Relaxed structures: CaScCuS3

In CaScCuS3, one S atom in 18 (5-fold site) was replaced by P, Cl or Sb. All runs used one cell of 36 atoms, in which the atoms and the lattice relaxed.

CaScCuS3 (Cmcm), relaxed in vdW-DF2 (VASP):
{"group": "Cmcm", "cell": {"a": 3.824, "b": 12.766, "c": 10.027}, "sites": [["Ca", "4c", 0, 0.2459, 0.25], ["Cu", "4c", 0, 0.4754, 0.75], ["S", "4c", 0, 0.0873, 0.75], ["S", "8f", 0, 0.3646, 0.564], ["Sc", "4a", 0, 0, 0]]}

CaScCuS3 (Cmcm), relaxed in r2SCAN+SOC (our DFT code):
{"group": "Cmcm", "cell": {"a": 3.74, "b": 12.472, "c": 9.747}, "sites": [["Ca", "4c", 0, 0.2468, 0.25], ["Cu", "4c", 0, 0.4753, 0.75], ["S", "4c", 0, 0.0834, 0.75], ["S", "8f", 0, 0.364, 0.5646], ["Sc", "4a", 0, 0, 0]]}

CaScCuS3 (Cmcm), relaxed in LDA (CP2K):
{"group": "Cmcm", "cell": {"a": 3.668, "b": 12.196, "c": 9.485}, "sites": [["Ca", "4c", 0, 0.2475, 0.25], ["Cu", "4c", 0, 0.4739, 0.75], ["S", "4c", 0, 0.0829, 0.75], ["S", "8f", 0, 0.3613, 0.5618], ["Sc", "4a", 0, 0, 0]]}

P substituting for S (5-fold site) in CaScCuS3 (Cmcm), 1 in 18, relaxed in r2SCAN (our DFT code):
36
Lattice="5.5974 6.2831 -0.1723 -5.5974 6.2831 -0.1723 0 -0.2697 9.7773" pbc="T T T"
S -3.732 7.964 0.525
S 0.001 7.955 0.534
S 3.73 7.955 0.534
S 0.005 11.438 2.069
S -1.871 5.155 2.241
S 1.866 5.16 2.259
Cu -3.732 6.511 2.274
Cu -0.013 6.495 2.279
Cu 3.745 6.495 2.279
Ca -1.866 9.303 2.371
Ca 1.866 9.325 2.414
Ca 0 3.02 2.544
S -0.005 7.85 4.114
S 3.736 7.85 4.114
S -3.732 7.878 4.112
Sc -5.561 6.117 4.723
Sc -1.902 6.117 4.723
Sc 1.866 6.153 4.715
P -3.732 4.393 5.32
S 0.016 4.434 5.312
S 3.715 4.434 5.312
Ca 0.006 9.279 6.893
Ca -1.872 2.996 7.065
Ca 1.866 2.998 7.069
Cu -3.732 5.778 7.109
Cu -0.003 5.798 7.15
Cu 3.734 5.798 7.15
S -1.868 7.143 7.185
S 1.866 7.133 7.179
S 0.002 0.86 7.357
S -3.732 4.368 8.908
S 0.002 4.352 8.908
S 3.73 4.352 8.908
Sc -1.864 6.027 9.602
Sc 1.866 6.017 9.603
Sc -0.002 -0.256 9.774

P substituting for S (5-fold site) in CaScCuS3 (Cmcm), 1 in 18, relaxed in PBEsol (our DFT code):
36
Lattice="5.5375 6.1871 -0.1606 -5.5375 6.1871 -0.1606 0 -0.2512 9.6388" pbc="T T T"
Sc 1.846 6.193 -0.161
S -3.692 7.872 0.508
S 0.001 7.866 0.515
S 3.69 7.866 0.515
S 0 11.271 2.055
S -1.846 5.083 2.215
S 1.846 5.085 2.233
Cu -3.692 6.424 2.249
Cu -0.007 6.415 2.255
Cu 3.698 6.415 2.255
Ca -1.846 9.164 2.339
Ca 1.846 9.19 2.364
Ca 0 2.977 2.499
S -3.692 7.785 4.073
S -0.001 7.766 4.078
S 3.693 7.766 4.078
Sc -5.507 6.034 4.664
Sc -1.876 6.034 4.664
Sc 1.846 6.065 4.657
P -3.692 4.299 5.23
S 0.013 4.348 5.239
S 3.678 4.348 5.239
Ca 0.002 9.145 6.832
Ca -1.848 2.958 6.992
Ca 1.846 2.963 6.988
Cu -3.692 5.681 7.02
Cu -0.002 5.71 7.06
Cu 3.693 5.71 7.06
S -1.851 7.04 7.093
S 1.846 7.038 7.088
S 0.005 0.853 7.253
S -3.692 4.282 8.814
S 0.003 4.271 8.81
S 3.689 4.271 8.81
Sc -1.846 5.948 9.475
Sc 0 -0.239 9.636

P substituting for S (5-fold site) in CaScCuS3 (Cmcm), 1 in 18, relaxed in vdW-DF2 (VASP):
36
Lattice="5.7307 6.4332 -0.1785 -5.7307 6.4332 -0.1785 0 -0.2785 10.0397" pbc="T T T"
S 0 8.135 0.541
S 3.82 8.135 0.541
S -3.82 8.15 0.532
S 0.011 11.654 2.132
S -1.922 5.22 2.31
S 1.91 5.235 2.324
Cu -0.027 6.639 2.331
Cu 3.848 6.639 2.331
Cu -3.82 6.667 2.323
Ca -1.913 9.521 2.449
Ca 1.91 9.527 2.471
Ca 0.003 3.088 2.628
S -0.001 8.033 4.227
S 3.821 8.033 4.227
S -3.82 8.06 4.234
Sc 1.91 6.3 4.837
Sc -5.687 6.258 4.854
Sc -1.954 6.258 4.854
S 0.019 4.546 5.443
S 3.802 4.546 5.443
P -3.82 4.513 5.464
Ca 0.006 9.503 7.06
Ca -1.917 3.07 7.238
Ca 1.91 3.075 7.246
Cu -3.82 5.923 7.296
Cu -0.004 5.94 7.349
Cu 3.825 5.94 7.349
S -1.91 7.367 7.378
S 1.91 7.35 7.366
S 0 0.934 7.556
S -3.82 4.48 9.144
S 0.001 4.461 9.152
S 3.82 4.461 9.152
Sc -1.906 6.175 9.856
Sc 1.91 6.152 9.856
Sc -0.004 -0.258 10.034

P substituting for S (5-fold site) in CaScCuS3 (Cmcm), 1 in 18, relaxed in r2SCAN+SOC (our DFT code):
36
Lattice="5.5975 6.2842 -0.1728 -5.5975 6.2842 -0.1728 0 -0.2705 9.7767" pbc="T T T"
S -3.732 7.966 0.525
S 0.001 7.956 0.534
S 3.73 7.956 0.534
S 0.005 11.439 2.068
S -1.871 5.155 2.241
S 1.866 5.161 2.259
Cu -3.732 6.512 2.273
Cu -0.014 6.495 2.278
Cu 3.746 6.495 2.278
Ca -1.866 9.305 2.371
Ca 1.866 9.326 2.414
Ca 0 3.021 2.544
S -3.732 7.879 4.112
S -0.005 7.851 4.114
S 3.737 7.851 4.114
Sc -5.561 6.118 4.723
Sc -1.902 6.118 4.723
Sc 1.866 6.154 4.714
P -3.732 4.394 5.319
S 0.016 4.435 5.311
S 3.715 4.435 5.311
Ca 0.006 9.28 6.891
Ca -1.872 2.996 7.063
Ca 1.866 2.998 7.068
Cu -3.732 5.78 7.108
Cu -0.003 5.799 7.149
Cu 3.735 5.799 7.149
S -1.868 7.144 7.184
S 1.866 7.134 7.178
S 0.002 0.86 7.357
S -3.732 4.368 8.906
S 0.002 4.353 8.906
S 3.73 4.353 8.906
Sc -1.864 6.028 9.601
Sc 1.866 6.017 9.602
Sc -0.002 -0.257 9.774

P substituting for S (5-fold site) in CaScCuS3 (Cmcm), 1 in 18, relaxed in LDA (CP2K):
36
Lattice="5.4965 6.1151 -0.1159 -5.4965 6.1151 -0.1159 0 -0.182 9.5136" pbc="T T T"
Sc 1.832 6.123 -0.115
S -3.664 7.804 0.509
S 0.002 7.801 0.517
S 3.662 7.801 0.517
S -0.002 11.172 2.116
S -1.83 5.057 2.232
S 1.832 5.055 2.249
Cu -3.664 6.384 2.256
Cu -0.004 6.379 2.263
Cu 3.668 6.379 2.263
Ca -1.832 9.089 2.328
Ca -0.001 2.974 2.444
Ca 1.832 9.119 2.358
S -3.664 7.734 4.066
S 0 7.719 4.074
S 3.665 7.719 4.074
Sc -5.471 5.999 4.644
Sc -1.858 5.999 4.644
Sc 1.832 6.025 4.641
P -3.664 4.271 5.196
S 0.013 4.319 5.21
S 3.651 4.319 5.21
Ca 0.001 9.072 6.851
Ca -1.833 2.957 6.967
Ca 1.832 2.963 6.965
Cu -3.664 5.642 6.978
Cu -0.002 5.674 7.017
Cu 3.667 5.674 7.017
S -1.839 6.993 7.038
S 1.832 6.991 7.035
S 0.006 0.878 7.154
S -3.664 4.273 8.778
S 0.003 4.264 8.773
S 3.661 4.264 8.773
Sc -1.832 5.945 9.393
Sc 0 -0.17 9.509

Cl substituting for S (5-fold site) in CaScCuS3 (Cmcm), 1 in 18, relaxed in r2SCAN (our DFT code):
36
Lattice="5.6175 6.257 0.1692 -5.6175 6.257 0.1692 0 0.2636 9.7713" pbc="T T T"
Sc -1.863 6.242 0.186
Sc -0.009 12.499 0.355
S -3.745 7.952 0.762
S -0.01 7.962 0.753
S 3.755 7.962 0.753
Ca 0.014 3.135 2.324
Ca 1.872 9.382 2.419
Ca -1.887 9.392 2.493
S -1.87 5.263 2.64
S 1.872 5.27 2.619
Cu -3.745 6.597 2.617
Cu -0.002 6.606 2.597
Cu 3.747 6.606 2.597
S -0.002 11.52 2.809
S 0.031 8.086 4.325
S 3.714 8.086 4.325
S -3.745 8.039 4.37
Sc -1.759 6.479 5.006
Sc 5.504 6.479 5.006
Sc 1.872 6.36 5.055
Cl -3.745 4.701 5.752
S -0.028 4.715 5.754
S 3.773 4.715 5.754
S -0.008 1.235 7.288
Cu 0.017 6.162 7.502
Cu 3.728 6.162 7.502
S -1.865 7.492 7.457
S 1.872 7.527 7.472
Ca 1.872 3.392 7.565
Ca -1.824 3.337 7.714
Cu -3.745 6.296 7.664
Ca -0.048 9.594 7.884
S -3.745 4.774 9.318
S 0.012 4.798 9.345
S 3.733 4.798 9.345
Sc 1.872 6.509 9.93

Cl substituting for S (5-fold site) in CaScCuS3 (Cmcm), 1 in 18, relaxed in PBEsol (our DFT code):
36
Lattice="5.5542 6.177 0.1651 -5.5542 6.177 0.1651 0 0.2576 9.635" pbc="T T T"
Sc -1.844 6.163 0.18
Sc -0.008 12.34 0.345
S -3.703 7.872 0.742
S -0.012 7.88 0.734
S 3.715 7.88 0.734
Ca 0.014 3.089 2.298
Ca 1.851 9.255 2.388
Ca -1.865 9.266 2.463
S -1.85 5.191 2.61
S 1.851 5.199 2.586
Cu -3.703 6.52 2.579
Cu -0.003 6.526 2.56
Cu 3.706 6.526 2.56
S -0.001 11.368 2.775
S -3.703 7.963 4.32
S 0.032 8.004 4.278
S 3.67 8.004 4.278
Sc -1.744 6.394 4.936
Sc 5.447 6.394 4.936
Sc 1.851 6.276 4.984
Cl -3.703 4.625 5.656
S -0.027 4.63 5.66
S 3.73 4.63 5.66
S -0.006 1.221 7.186
Cu 0.016 6.077 7.396
Cu 3.687 6.077 7.396
S -1.845 7.398 7.351
S 1.851 7.435 7.36
Ca 1.851 3.35 7.461
Cu -3.703 6.184 7.532
Ca -1.804 3.301 7.59
Ca -0.047 9.478 7.756
S -3.703 4.691 9.198
S 0.013 4.715 9.221
S 3.69 4.715 9.221
Sc 1.851 6.426 9.791

Cl substituting for S (5-fold site) in CaScCuS3 (Cmcm), 1 in 18, relaxed in vdW-DF2 (VASP):
36
Lattice="5.7509 6.4103 0.1802 -5.7509 6.4103 0.1802 0 0.2798 10.047" pbc="T T T"
Sc -1.897 6.385 0.219
Sc -0.02 12.796 0.399
S -3.834 8.135 0.784
S -0.008 8.149 0.769
S 3.842 8.149 0.769
Ca 0.019 3.205 2.37
Ca -1.935 9.615 2.55
Ca 1.917 9.61 2.496
S -1.912 5.342 2.704
S 1.917 5.351 2.692
Cu -3.834 6.748 2.71
Cu -0.001 6.76 2.688
Cu 3.835 6.76 2.688
S -0.005 11.753 2.884
S -3.834 8.229 4.502
S 0.026 8.28 4.456
S 3.808 8.28 4.456
Sc 1.917 6.516 5.205
Sc -1.795 6.652 5.158
Sc 5.629 6.652 5.158
Cl -3.834 4.801 5.907
S -0.027 4.845 5.91
S 3.861 4.846 5.91
S -0.016 1.328 7.471
Cu 0.017 6.318 7.71
Cu 3.817 6.318 7.71
S -1.901 7.738 7.651
S 1.917 7.763 7.693
Ca 1.917 3.497 7.767
Ca -1.876 3.438 7.947
Cu -3.834 6.552 7.99
Ca -0.041 9.848 8.127
S -3.834 4.897 9.587
S 0.013 4.923 9.62
S 3.821 4.923 9.62
Sc 1.917 6.671 10.212

Cl substituting for S (5-fold site) in CaScCuS3 (Cmcm), 1 in 18, relaxed in r2SCAN+SOC (our DFT code):
36
Lattice="5.6178 6.2578 0.1687 -5.6178 6.2578 0.1687 0 0.263 9.7712" pbc="T T T"
Sc -1.863 6.243 0.185
Sc -0.01 12.501 0.354
S -3.745 7.953 0.762
S -0.01 7.963 0.753
S 3.755 7.963 0.753
Ca 0.014 3.135 2.325
Ca 1.873 9.383 2.419
Ca -1.887 9.393 2.494
S -1.871 5.264 2.64
S 1.873 5.271 2.619
Cu -3.745 6.598 2.616
Cu -0.003 6.606 2.596
Cu 3.748 6.606 2.596
S -0.002 11.522 2.809
S 0.031 8.086 4.325
S 3.714 8.086 4.325
S -3.745 8.04 4.37
Sc -1.76 6.479 5.005
Sc 5.505 6.479 5.005
Sc 1.873 6.36 5.055
Cl -3.745 4.7 5.749
S -0.028 4.715 5.753
S 3.773 4.715 5.753
S -0.008 1.235 7.288
Cu 0.016 6.161 7.502
Cu 3.729 6.161 7.502
S -1.865 7.492 7.456
S 1.873 7.527 7.471
Ca 1.873 3.392 7.564
Ca -1.824 3.337 7.714
Cu -3.745 6.297 7.664
Ca -0.048 9.595 7.882
S -3.745 4.774 9.316
S 0.012 4.797 9.345
S 3.733 4.797 9.345
Sc 1.873 6.509 9.93

Cl substituting for S (5-fold site) in CaScCuS3 (Cmcm), 1 in 18, relaxed in HSE06 (our DFT code):
36
Lattice="5.632 6.2698 0.1796 -5.632 6.2698 0.1796 0 0.2805 9.7702" pbc="T T T"
Sc -1.869 6.254 0.196
Sc -0.009 12.523 0.376
S -0.01 7.974 0.75
S 3.765 7.974 0.75
S -3.755 7.964 0.751
Ca 0.014 3.133 2.304
Ca 1.877 9.393 2.417
Ca -1.892 9.403 2.484
S 1.877 5.263 2.631
Cu -3.755 6.603 2.624
Cu 0.001 6.606 2.607
Cu 3.754 6.606 2.607
S -1.875 5.261 2.651
S -0.002 11.53 2.83
S 0.032 8.098 4.346
S 3.723 8.098 4.346
S -3.755 8.048 4.393
Sc -1.762 6.504 5.016
Sc 5.517 6.504 5.016
Sc 1.877 6.383 5.064
Cl -3.755 4.735 5.748
S -0.027 4.75 5.751
S 3.782 4.75 5.751
S -0.008 1.271 7.284
Cu 0.018 6.202 7.515
Cu 3.737 6.202 7.515
S -1.869 7.54 7.464
S 1.877 7.578 7.483
Ca 1.877 3.424 7.593
Ca -1.826 3.364 7.748
Cu -3.755 6.325 7.658
Ca -0.052 9.634 7.928
S -3.755 4.804 9.34
S 0.012 4.827 9.372
S 3.742 4.827 9.372
Sc 1.877 6.54 9.942

Cl substituting for S (5-fold site) in CaScCuS3 (Cmcm), 1 in 18, relaxed in LDA (CP2K):
36
Lattice="5.5054 6.1141 0.1269 -5.5054 6.1141 0.1269 0 0.1988 9.5072" pbc="T T T"
Sc -1.829 6.1 0.142
Sc -0.006 12.214 0.269
S -3.67 7.799 0.692
S -0.013 7.806 0.681
S 3.684 7.806 0.681
Ca 0.013 3.056 2.291
Ca 1.835 9.155 2.331
Ca -1.848 9.17 2.417
S -1.836 5.135 2.541
S 1.835 5.146 2.514
Cu -3.67 6.457 2.515
Cu -0.005 6.463 2.494
Cu 3.675 6.463 2.494
S 0.001 11.249 2.668
S 0.033 7.918 4.216
S 3.637 7.918 4.216
S -3.67 7.878 4.258
Sc -1.73 6.302 4.837
Sc 5.401 6.302 4.837
Sc 1.835 6.186 4.883
Cl -3.67 4.525 5.514
S -0.027 4.534 5.519
S 3.697 4.534 5.519
S -0.004 1.151 7.096
S -1.831 7.265 7.223
S 1.835 7.305 7.227
Ca 1.835 3.26 7.302
Cu 0.016 5.957 7.258
Cu 3.654 5.957 7.258
Ca -1.79 3.217 7.429
Cu -3.67 6.048 7.38
Ca -0.045 9.331 7.556
S -3.67 4.58 9.048
S 0.012 4.604 9.069
S 3.658 4.604 9.069
Sc 1.835 6.303 9.624

Sb substituting for S (5-fold site) in CaScCuS3 (Cmcm), 1 in 18, relaxed in r2SCAN (our DFT code) (doubtful):
36
Lattice="5.6158 6.3129 0.1172 -5.6158 6.3129 0.1172 0 0.1826 9.8269" pbc="T T T"
S -3.744 8.05 0.709
S 0.007 8.046 0.723
S 3.737 8.046 0.723
Ca 0.001 3.182 2.378
S -1.855 5.348 2.54
Ca -1.873 9.495 2.496
Ca 1.872 9.544 2.517
S 1.872 5.307 2.581
Cu -3.744 6.681 2.562
Cu 0.016 6.661 2.555
Cu 3.727 6.661 2.555
S -0.017 11.661 2.657
S -3.744 8.13 4.318
S 0.022 8.09 4.308
S 3.722 8.09 4.308
Sc -0.034 0.166 4.885
Sc 1.872 6.387 5.026
Sc -1.838 6.479 5.002
Sb -3.744 4.38 5.561
S -0.007 4.726 5.719
S 3.751 4.726 5.719
S 0.017 1.179 7.363
Cu -3.744 6.11 7.415
Ca 1.872 3.361 7.491
Cu -0.011 6.138 7.489
Cu 3.754 6.138 7.489
S 1.872 7.449 7.512
S -1.889 7.492 7.48
Ca -1.847 3.262 7.807
Ca -0.025 9.574 7.925
S -3.744 4.828 9.372
S 0.008 4.794 9.362
S 3.736 4.794 9.362
Sc 0.007 0.209 9.826
Sc -1.879 6.522 9.944
Sc 1.872 6.494 9.931

Sb substituting for S (5-fold site) in CaScCuS3 (Cmcm), 1 in 18, relaxed in PBEsol (our DFT code):
36
Lattice="5.5498 6.2253 0.1042 -5.5498 6.2253 0.1042 0 0.1625 9.6814" pbc="T T T"
S -3.7 7.962 0.681
S 0.005 7.958 0.695
S 3.695 7.958 0.695
Ca 0 3.131 2.358
Ca 1.85 9.404 2.434
S 1.85 5.228 2.534
S -1.833 5.269 2.502
Cu -3.7 6.593 2.513
Cu 0.019 6.579 2.508
Cu 3.681 6.579 2.508
Ca -1.85 9.356 2.462
S -0.017 11.494 2.606
S -3.7 8.035 4.263
S 0.031 8.001 4.259
S 3.669 8.001 4.259
Sc -0.037 0.159 4.81
Sc 1.85 6.279 4.94
Sc -1.813 6.384 4.914
Sb -3.7 4.275 5.43
S -0.021 4.616 5.611
S 3.721 4.616 5.611
S 0.021 1.146 7.249
Cu -3.7 5.997 7.301
Ca 1.85 3.302 7.378
Cu -0.01 6.03 7.369
Cu 3.71 6.03 7.369
S 1.85 7.341 7.372
S -1.871 7.372 7.353
Ca -1.817 3.207 7.665
Ca -0.033 9.432 7.769
S -3.7 4.718 9.226
S 0.011 4.691 9.224
S 3.689 4.691 9.224
Sc 0.008 0.189 9.679
Sc -1.858 6.414 9.783
Sc 1.85 6.394 9.77

Sb substituting for S (5-fold site) in CaScCuS3 (Cmcm), 1 in 18, relaxed in vdW-DF2 (VASP):
36
Lattice="5.7469 6.4674 0.1484 -5.7469 6.4674 0.1484 0 0.2301 10.1312" pbc="T T T"
Sc 0.011 0.019 0.017
Sc -1.927 6.486 0.166
S -3.831 8.233 0.749
S 0.004 8.227 0.767
S 3.827 8.227 0.767
Ca 0.002 3.262 2.424
S -1.903 5.431 2.621
Ca -1.917 9.729 2.572
Ca 1.916 9.768 2.585
S 1.916 5.394 2.688
Cu 0.008 6.812 2.685
Cu 3.823 6.812 2.685
Cu -3.831 6.85 2.692
S -0.013 11.898 2.769
S -3.831 8.349 4.48
S 0.021 8.303 4.459
S 3.81 8.303 4.459
Sc -0.034 0.228 5.075
Sc 1.916 6.559 5.186
Sc -1.882 6.695 5.224
Sb -3.831 4.505 5.758
S 0.001 4.891 5.915
S 3.831 4.891 5.915
S 0.013 1.305 7.598
Cu -3.831 6.3 7.617
Ca 1.916 3.488 7.724
Cu -0.006 6.325 7.735
Cu 3.837 6.325 7.735
S -1.929 7.772 7.747
S 1.916 7.712 7.807
Ca -1.896 3.377 8.128
Ca -0.02 9.844 8.276
S -3.831 4.999 9.692
S 0.007 4.957 9.687
S 3.824 4.957 9.687
Sc 1.916 6.687 10.252

Sb substituting for S (5-fold site) in CaScCuS3 (Cmcm), 1 in 18, relaxed in r2SCAN+SOC (our DFT code):
36
Lattice="5.6203 6.3126 0.1283 -5.6203 6.3126 0.1283 0 0.2 9.823" pbc="T T T"
Sc 0.007 0.025 0
Sc -1.88 6.338 0.128
S -3.747 8.048 0.718
S 0.005 8.044 0.734
S 3.741 8.044 0.734
Ca 0.002 3.185 2.377
Ca -1.876 9.497 2.505
Ca 1.873 9.54 2.525
S -1.859 5.346 2.552
S 1.873 5.311 2.59
Cu -3.747 6.681 2.574
Cu 0.013 6.66 2.565
Cu 3.734 6.66 2.565
S -0.015 11.658 2.681
S -3.747 8.134 4.326
S 0.021 8.095 4.313
S 3.726 8.095 4.313
Sc -0.039 0.178 4.887
Sc 1.873 6.395 5.037
Sc -1.834 6.49 5.015
Sb -3.747 4.396 5.567
S -0.002 4.739 5.733
S 3.749 4.739 5.733
S 0.017 1.194 7.36
Cu -3.747 6.124 7.423
Ca 1.873 3.374 7.506
Cu -0.008 6.156 7.5
Cu 3.755 6.156 7.5
S -1.89 7.507 7.488
S 1.873 7.472 7.519
Ca -1.842 3.278 7.807
Ca -0.032 9.591 7.935
S -3.747 4.843 9.373
S 0.008 4.812 9.371
S 3.739 4.812 9.371
Sc 1.873 6.513 9.94

Sb substituting for S (5-fold site) in CaScCuS3 (Cmcm), 1 in 18, relaxed in HSE06 (our DFT code):
36
Lattice="5.6261 6.3219 0.0939 -5.6261 6.3219 0.0939 0 0.1469 9.816" pbc="T T T"
Sc 0.009 0.027 0.001
Sc -1.884 6.349 0.095
S -3.751 8.055 0.675
S 0.007 8.051 0.683
S 3.743 8.051 0.683
Ca 0.002 3.179 2.383
S -1.855 5.34 2.516
Cu -3.751 6.68 2.542
Cu 0.023 6.669 2.532
Cu 3.727 6.669 2.532
Ca -1.878 9.501 2.477
Ca 1.875 9.555 2.477
S 1.875 5.294 2.552
S -0.021 11.662 2.61
S -3.751 8.129 4.32
S 0.021 8.091 4.313
S 3.729 8.091 4.313
Sc -0.042 0.161 4.874
Sc 1.875 6.385 4.997
Sc -1.833 6.483 4.968
Sb -3.751 4.351 5.507
S -0.017 4.718 5.651
S 3.768 4.718 5.651
S 0.022 1.165 7.357
Ca 1.875 3.34 7.425
Cu -3.751 6.078 7.378
Cu -0.018 6.112 7.455
Cu 3.769 6.112 7.455
S 1.875 7.436 7.484
S -1.898 7.487 7.451
Ca -1.856 3.229 7.79
Ca -0.019 9.551 7.884
S 0.005 4.768 9.343
S 3.745 4.768 9.343
S -3.751 4.802 9.363
Sc 1.875 6.459 9.895

Sb substituting for S (5-fold site) in CaScCuS3 (Cmcm), 1 in 18, relaxed in LDA (CP2K):
36
Lattice="5.5063 6.1664 0.0795 -5.5063 6.1664 0.0795 0 0.1247 9.5613" pbc="T T T"
S -3.671 7.897 0.645
S 0.004 7.89 0.656
S 3.667 7.89 0.656
Ca -0.001 3.1 2.351
S -1.82 5.219 2.445
Ca -1.834 9.267 2.431
Ca 1.835 9.313 2.372
S 1.835 5.177 2.473
Cu -3.671 6.537 2.46
Cu 0.019 6.518 2.453
Cu 3.652 6.518 2.453
S -0.015 11.386 2.524
S -3.671 7.95 4.217
S 0.029 7.916 4.204
S 3.642 7.916 4.204
Sc -0.04 0.131 4.749
Sc -1.796 6.298 4.829
Sc 1.835 6.197 4.853
Sb -3.671 4.214 5.342
S -0.017 4.535 5.491
S 3.688 4.535 5.491
S 0.016 1.101 7.157
Ca 1.835 3.228 7.244
Cu -3.671 5.916 7.209
Cu -0.008 5.932 7.25
Cu 3.679 5.932 7.25
S -1.852 7.267 7.236
S 1.835 7.236 7.25
Ca -1.804 3.146 7.537
Ca -0.031 9.312 7.616
S -3.671 4.63 9.102
S 0.011 4.607 9.091
S 3.66 4.607 9.091
Sc 0.006 0.155 9.557
Sc -1.842 6.321 9.637
Sc 1.835 6.298 9.623
